Relaxed crystal structures

BiNbO4 (Cmc21), relaxed in r2SCAN:
{"group": "Cmc2_1", "cell": {"a": 3.915, "b": 15.102, "c": 5.645}, "sites": [["Bi", "4a", 0, 0.1923, 0], ["Nb", "4a", 0, 0.4178, 0.0448], ["O", "4a", 0, 0.0933, 0.5827], ["O", "4a", 0, 0.3008, 0.2763], ["O", "4a", 0, 0.3242, 0.8064], ["O", "4a", 0, 0.4804, 0.3631]]}

InNbO4 (C2/m), relaxed in r2SCAN:
{"group": "C2/m", "cell": {"a": 13.252, "b": 3.89, "c": 6.967, "beta": 107.35}, "sites": [["In", "4i", 0.1942, 0, 0.2986], ["Nb", "4i", 0.0985, 0, 0.7177], ["O", "4i", 0.0502, 0, 0.3695], ["O", "4i", 0.1312, 0, -0.0123], ["O", "4i", 0.2468, 0, 0.6472], ["O", "4i", 0.3731, 0, 0.3051]]}

NbBO4 (I-4), relaxed in r2SCAN:
{"group": "I-4", "cell": {"a": 5.292, "c": 7.581}, "sites": [["Nb", "2a", 0, 0, 0], ["B", "2c", 0, 0.5, 0.25], ["O", "8g", 0.0471, 0.2795, 0.139]]}
